Relaxed surfaces of SnSiO4 (Cmcm)

Miller indices refer to the conventional cell with roughly a = 5.3 Å, b = 8.0 Å, c = 6.5 Å. A slab's termination, or an adsorbate's site, needn't be the most stable one. Unless it was free, the lattice is the bulk crystal's, which may come from another functional.

A (133) slab (56 O, 14 Si and 14 Sn atoms), relaxed in r2SCAN with the first 32 atoms held:
84
Lattice="9.0647 0 0 3.4457 9.6768 0 0 0 26.4204" pbc="T T F"
Sn 0 0 11.026
O 7.492 4.235 11.205
O 7.028 7.107 11.164
O 9.188 9.033 11.243
Si 5.382 6.918 11.339
O 7.947 1.692 11.697
Sn 4.17 3.967 11.83
O 9.458 6.242 11.963
Si 2.958 1.016 12.32
O 11.662 8.578 12.416
O 1.312 0.827 12.495
O 9.913 3.699 12.454
Sn 8.34 7.934 12.633
O 3.322 2.492 12.813
O 2.858 5.364 12.772
Si 10.277 5.175 12.946
O 5.018 7.29 12.85
O 7.222 9.626 13.304
Sn 9.065 2.224 13.437
O 5.288 4.499 13.57
Si 11.298 8.95 13.928
O 7.492 6.835 14.024
O 5.743 1.956 14.062
O 9.653 8.76 14.102
Sn 4.17 6.191 14.241
O 8.217 0.749 14.42
O 7.752 3.622 14.379
O 9.913 5.547 14.458
Si 6.107 3.432 14.554
O 3.052 7.883 14.912
Sn 4.895 0.481 15.045
O 1.118 2.756 15.178
O 9.3 1.499 7.036
O 4.461 8.723 7.57
O 1.64 3.679 7.761
O 2.845 1.01 7.9
Si 1.272 0.634 7.97
Sn 8.819 3.105 8.066
O 3.249 5.704 8.235
O 8.029 4.856 8.351
Sn 3.482 7.526 8.709
O 5.508 0.322 8.803
Si 2.372 4.475 8.933
O 7.433 2.301 9.229
O 9.016 7.324 9.153
Sn 4.079 1.526 9.369
O 0.782 0.991 9.509
O 11.19 8.732 9.573
Si 9.478 8.748 9.692
O 3.391 3.431 9.754
O 10.427 4.989 10.039
Sn 8.502 5.668 10.149
O 4.568 7.998 10.356
Si 7.081 2.76 10.726
O 3.224 0.565 10.822
O 4.865 5.499 10.788
O 5.452 2.551 10.906
O 3.355 1.461 15.507
Si 6.957 7.019 15.504
O 5.392 7.008 15.632
O 3.269 5.379 15.835
Sn 9.18 4.453 15.871
O 5.611 3.704 16.041
Si 2.064 1.906 16.304
O 7.755 8.267 16.267
O 7.521 5.731 16.406
O 6.354 0.231 16.477
O 1.259 0.572 16.723
Sn 12.019 9.47 16.766
O 10.143 6.067 17.055
Si 2.767 6.143 17.193
O 2.536 2.94 17.425
O 8.449 3.805 17.576
O 2.856 7.725 17.62
Sn 4.429 3.688 17.673
Sn 8.937 7.513 17.811
Si 7.385 4.974 18.009
Si 6.247 0.771 18.097
O 7.855 0.918 18.262
O 5.15 1.899 18.264
O 3.409 5.27 18.368
O 5.998 4.54 18.587
O 7.953 6.233 18.88
O 9.191 9.081 18.879

A (101) slab (40 O, 10 Si and 10 Sn atoms), relaxed in r2SCAN:
60
Lattice="7.9037 0 0 0 8.5219 0 0 0 24.7476" pbc="T T F"
O 6.264 5.397 7.555
O 5.959 2.348 8.027
O 2.105 2.233 8.246
Sn 0.06 6.176 8.224
O 2.04 6.359 8.193
O 7.606 8.098 8.224
O 3.866 8.375 8.307
Sn 4.06 1.805 8.435
O 4.307 4.007 8.408
Si 6.075 3.979 8.389
O 7.882 3.951 8.477
Si 2.835 7.425 9.144
Si 1.129 3.045 9.234
Sn 7.864 0.048 10.133
O 1.872 4.142 10.138
O 1.93 8.36 10.088
O 5.965 4.474 10.186
O 0.253 2.107 10.287
Sn 3.789 4.397 10.281
O 7.745 6.393 10.309
O 3.691 6.469 10.277
O 5.923 0.336 10.465
O 4.086 2.226 10.455
Si 6.804 5.465 11.265
Si 5.108 1.329 11.402
O 5.845 6.443 12.073
O 5.948 2.394 12.233
O 7.678 4.6 12.348
O 3.705 4.675 12.315
O 4.199 0.376 12.433
O 0.226 0.451 12.399
Sn 0 2.525 12.374
Sn 3.952 6.786 12.374
O 1.955 2.657 12.515
O 2.059 7.13 12.675
Si 2.796 3.722 13.346
Si 1.1 8.108 13.482
O 3.818 2.825 14.292
O 1.98 4.715 14.283
O 0.158 7.18 14.439
Sn 4.115 0.654 14.467
O 7.651 2.944 14.461
O 4.213 7.104 14.471
O 1.939 0.577 14.562
O 6.032 0.909 14.609
Sn 0.04 5.003 14.614
O 5.974 5.213 14.659
Si 6.775 2.006 15.514
Si 5.069 6.148 15.604
O 3.597 1.044 16.339
O 0.022 1.1 16.27
Sn 3.844 3.246 16.313
Si 1.829 1.072 16.358
O 4.038 5.198 16.441
O 5.799 2.818 16.502
O 0.298 5.474 16.524
Sn 7.844 7.396 16.524
O 5.864 7.214 16.555
O 1.945 2.703 16.72
O 1.64 8.176 17.193

A (110) slab (24 O, 6 Si and 6 Sn atoms), relaxed in r2SCAN:
36
Lattice="4.7971 0 0 0 6.5608 0 0 0 26.3929" pbc="T T F"
O 3.628 1.64 7.541
O 1.098 3.598 7.752
O 1.098 6.243 7.752
O 3.293 4.921 8.251
Si 1.661 4.921 8.456
Sn 4.239 0.174 8.653
Sn 4.239 3.106 8.653
O 0.509 1.64 9.854
O 0.742 4.921 9.925
O 2.756 0.259 9.981
O 2.756 3.022 9.981
Si 2.053 1.64 10.429
Si 0.593 4.921 11.598
O 4.642 3.562 11.993
O 4.642 6.279 11.993
O 2.311 1.64 12.083
O 2.098 4.921 12.29
Sn 3.083 0 13.196
Sn 3.083 3.28 13.196
O 4.068 1.64 14.103
O 3.855 4.921 14.31
O 1.524 0.282 14.399
O 1.524 2.999 14.399
Si 0.776 1.64 14.795
Si 4.113 4.921 15.964
O 3.41 3.539 16.412
O 3.41 6.302 16.412
O 0.627 1.64 16.468
O 0.86 4.921 16.538
Sn 1.927 3.454 17.739
Sn 1.927 6.387 17.739
Si 4.505 1.64 17.937
O 2.873 1.64 18.142
O 0.271 0.318 18.641
O 0.271 2.962 18.641
O 2.538 4.921 18.852

A (112) slab (32 O, 8 Si and 8 Sn atoms), relaxed in r2SCAN with the first 24 atoms held:
48
Lattice="4.7971 0 0 -1.3689 11.1058 0 0 0 25.7639" pbc="T T F"
O 3.316 4.341 10.683
O -0.42 7.403 10.818
O 2.296 1.647 10.967
O 0.233 10.221 11.131
Si 1.138 6.927 11.166
Sn 1.714 3.615 11.559
Sn 3.428 9.168 11.559
Si 2.29 0.303 11.951
O 1.826 8.115 11.986
O 1.132 5.583 12.15
O 2.479 10.933 12.299
O 0.112 2.889 12.434
O 1.602 0.726 13.33
O 2.663 3.788 13.465
O -0.787 9.138 13.614
Si 4.221 3.312 13.813
O 3.316 6.606 13.778
Sn 0 0 14.205
Sn 1.714 5.553 14.205
O 0.112 4.499 14.633
Si -0.793 7.793 14.598
O 4.215 1.968 14.797
O 0.765 7.318 14.946
O 1.826 10.38 15.08
O 3.654 8.77 7.617
O 1.728 10.906 7.926
O 3.32 2.878 8.372
O -0.673 5.453 8.431
Si 3.101 10.166 8.389
O 0.587 0.389 8.638
Sn 2.248 1.346 8.891
Sn 3.465 7.238 8.937
Si 4.075 4.032 9.291
O 0.768 3.441 9.682
O 1.732 6.662 9.681
O 2.726 9.326 9.745
O 2.416 5.395 16.018
O 0.947 0.174 16.082
O 3.41 8.059 16.083
Si 1.067 10.689 16.473
Sn 1.677 7.483 16.827
Sn 4.264 2.269 16.873
O 1.127 3.226 17.126
O 1.018 9.267 17.333
O 3.191 0.737 17.392
Si 2.041 4.555 17.375
O 3.414 3.815 17.838
O 1.489 5.951 18.147

A (132) slab (48 O, 12 Si and 12 Sn atoms), relaxed in r2SCAN:
72
Lattice="8.1275 0 0 0.808 9.0286 0 0 0 26.4392" pbc="T T F"
O 2.239 1.564 7.169
O 8.264 2.978 7.756
O 1.687 8.216 7.8
Sn 3.5 8.87 8.089
O 3.909 6.918 8.236
Si 1.662 2.541 8.292
O 5.653 5.054 8.518
O 4.366 0.574 8.643
Sn 7.474 4.54 8.602
O 2.374 3.924 8.701
O 7.542 8.406 8.915
O 0.657 6.026 9.061
Si 0.829 7.732 9.064
Si 4.757 6.169 9.361
O 1.882 1.597 9.742
Sn 6.224 9.007 10.219
O 8.119 3.757 10.321
O 5.608 7.103 10.311
Sn 1.871 4.805 10.403
O 3.784 5.458 10.527
O 1.595 8.054 10.464
O 7.124 1.349 10.969
O 5.656 3.52 11.085
Si 2.723 1.696 11.183
O 4.191 1.102 11.302
Si 7.122 2.938 11.391
O 2.781 3.298 11.595
O 1.113 5.749 11.922
O 7.138 8.057 11.985
Sn 0.843 8.939 12.105
Sn 4.467 4.448 12.323
O 1.868 0.903 12.367
O 7.756 3.347 12.779
O 6.098 5.655 12.94
O 4.654 7.873 12.95
Si 6.151 7.312 13.072
Si 1.773 5.994 13.367
O 3.269 5.433 13.49
O 1.826 7.651 13.499
O 7.487 0.93 13.661
O 5.248 3.374 14.072
Sn 3.456 8.858 14.116
Sn 7.081 4.367 14.335
O 0.785 5.249 14.454
O 6.811 7.557 14.518
O 4.335 0.98 14.844
Si 8.121 1.339 15.049
O 2.925 3.176 15.137
Si 4.393 2.582 15.257
O 1.46 0.757 15.355
O 8.12 2.928 15.47
O 4.139 7.848 15.912
O 6.329 5.252 15.975
Sn 6.053 8.501 16.036
O 7.124 0.521 16.119
O 2.316 6.203 16.128
Sn 1.7 4.299 16.22
O 5.234 2.681 16.698
Si 3.166 7.137 17.078
Si 7.095 5.574 17.375
O 7.267 7.28 17.378
O 8.509 4.9 17.524
O 4.742 0.353 17.739
O 2.75 3.703 17.796
Sn 8.577 8.766 17.838
O 2.271 8.252 17.922
Si 5.454 1.737 18.147
O 4.015 6.388 18.203
Sn 4.424 4.436 18.35
O 6.237 5.09 18.639
O 6.979 1.299 18.684
O 4.877 2.714 19.271

A (100) slab (32 O, 8 Si and 8 Sn atoms), relaxed in r2SCAN:
48
Lattice="6.5608 0 0 0 7.9037 0 0 0 25.1385" pbc="T T F"
O 1.619 3.657 6.228
O 4.899 4.256 6.228
Sn 3.259 3.957 7.237
Sn 6.539 3.957 7.237
O 3.579 2.361 8.325
O 6.219 2.361 8.325
O 0.299 5.553 8.325
O 2.939 5.553 8.325
Si 4.899 2.287 9.284
Si 1.619 5.626 9.284
O 4.899 0.706 9.91
O 1.619 7.208 9.91
O 4.899 3.739 10.096
O 1.619 4.174 10.096
Sn 3.259 0.005 11.117
Sn 6.539 0.005 11.117
O 0.323 1.973 11.055
O 2.914 1.973 11.055
O 3.603 5.941 11.055
O 6.195 5.941 11.055
Si 1.619 2.936 11.151
Si 4.899 4.978 11.151
O 4.899 0.262 12.467
O 1.619 7.651 12.467
O 1.619 3.7 12.641
O 4.899 4.214 12.641
Si 4.899 1.026 13.957
Sn 3.259 3.957 13.991
Sn 6.539 3.957 13.991
Si 1.619 6.888 13.957
O 3.603 1.989 14.053
O 6.195 1.989 14.053
O 0.323 5.925 14.053
O 2.914 5.925 14.053
O 1.619 0.223 15.011
O 4.899 7.691 15.011
O 1.619 3.256 15.198
O 4.899 4.657 15.198
Si 1.619 1.674 15.824
Si 4.899 6.239 15.824
O 0.299 1.601 16.783
O 2.939 1.601 16.783
O 3.579 6.312 16.783
O 6.219 6.312 16.783
Sn 3.259 0.005 17.871
Sn 6.539 0.005 17.871
O 4.899 0.304 18.879
O 1.619 7.609 18.879

A (121) slab (64 O, 16 Si and 16 Sn atoms), relaxed in r2SCAN with the first 48 atoms held:
96
Lattice="8.5219 0 0 -1.58 11.515 0 0 0 26.9456" pbc="T T F"
O 8.121 1.67 11.151
Si 0.473 3.088 11.184
O -0.577 4.294 11.174
O 3.684 4.251 11.218
O 3.082 7.438 11.16
Sn 5.996 1.522 11.317
Sn 5.206 7.28 11.317
O 6.728 10.309 11.416
O 3.872 1.375 11.484
O 7.331 7.122 11.474
O 2.467 10.266 11.461
Si 1.418 11.472 11.451
O 6.21 0.059 12.61
O 1.346 3.203 12.597
O 4.805 8.95 12.588
Si 5.679 10.368 12.621
O 1.949 0.016 12.655
Sn 3.471 3.045 12.754
Sn 2.681 8.802 12.754
O 5.595 2.887 12.911
O 0.732 6.031 12.898
O 4.993 6.074 12.853
Si -0.317 7.237 12.888
O 0.556 8.655 12.921
O 3.07 4.715 14.024
O 2.894 7.339 14.047
O 6.553 10.483 14.034
Si 3.944 6.133 14.058
O 7.155 7.296 14.092
Sn 0.945 4.567 14.191
Sn 0.155 10.325 14.191
O 3.257 1.839 14.29
O 7.518 1.796 14.335
Si 6.469 3.002 14.325
O 2.28 10.167 14.348
O 7.343 4.42 14.358
O 1.334 0.48 15.461
Si 2.208 1.898 15.495
O 1.159 3.104 15.484
O 5.42 3.061 15.529
O 4.817 6.248 15.471
Sn 7.732 0.332 15.628
Sn 6.942 6.09 15.628
O -0.058 9.119 15.727
O 5.607 0.185 15.795
O 0.544 5.932 15.785
O 4.203 9.076 15.772
Si 3.154 10.282 15.762
O 2.106 2.492 7.16
O 1.136 11.323 7.357
Si 1.742 1.048 7.61
O -0.1 4.165 8.033
O 0.281 0.751 8.118
Sn 1.835 4.097 8.456
O 3.795 4.112 8.507
O 2.535 8.587 8.666
O -0.839 6.804 8.777
Sn 1.118 9.929 8.804
O -0.86 9.561 8.883
O 1.89 5.977 9.245
Sn 7.331 4.988 9.429
O 6.293 0.252 9.765
Si 2.081 7.442 9.797
Si -1.037 8.071 9.763
Sn 6.627 11.392 9.79
Si 4.577 4.185 9.907
O 5.45 5.609 9.939
O 5.85 8.357 9.858
O 1.543 2.92 10.009
O 5.807 3.113 9.951
O 0.62 11.45 10.019
O 0.674 8.243 10.242
O 2.952 5.127 16.704
O 3.007 1.92 16.927
O 2.083 10.45 16.937
O 6.698 7.761 17.007
Si -0.95 9.185 17.039
O 6.341 10.257 16.995
O 6.298 5.013 17.088
Si 1.545 5.928 17.149
O 7.435 1.602 17.18
Sn 5.521 1.978 17.156
Si 4.663 5.299 17.183
Sn 4.817 8.381 17.516
O 1.736 7.393 17.701
Sn 2.508 3.441 18.141
O 4.486 3.809 18.063
O 4.466 6.566 18.168
O 1.091 4.783 18.28
O -0.169 9.258 18.439
Sn 1.792 9.273 18.489
O 4.925 1.104 18.828
O 3.727 9.205 18.912
Si 3.465 0.807 19.336
O 2.49 2.047 19.589
O 1.52 10.878 19.786
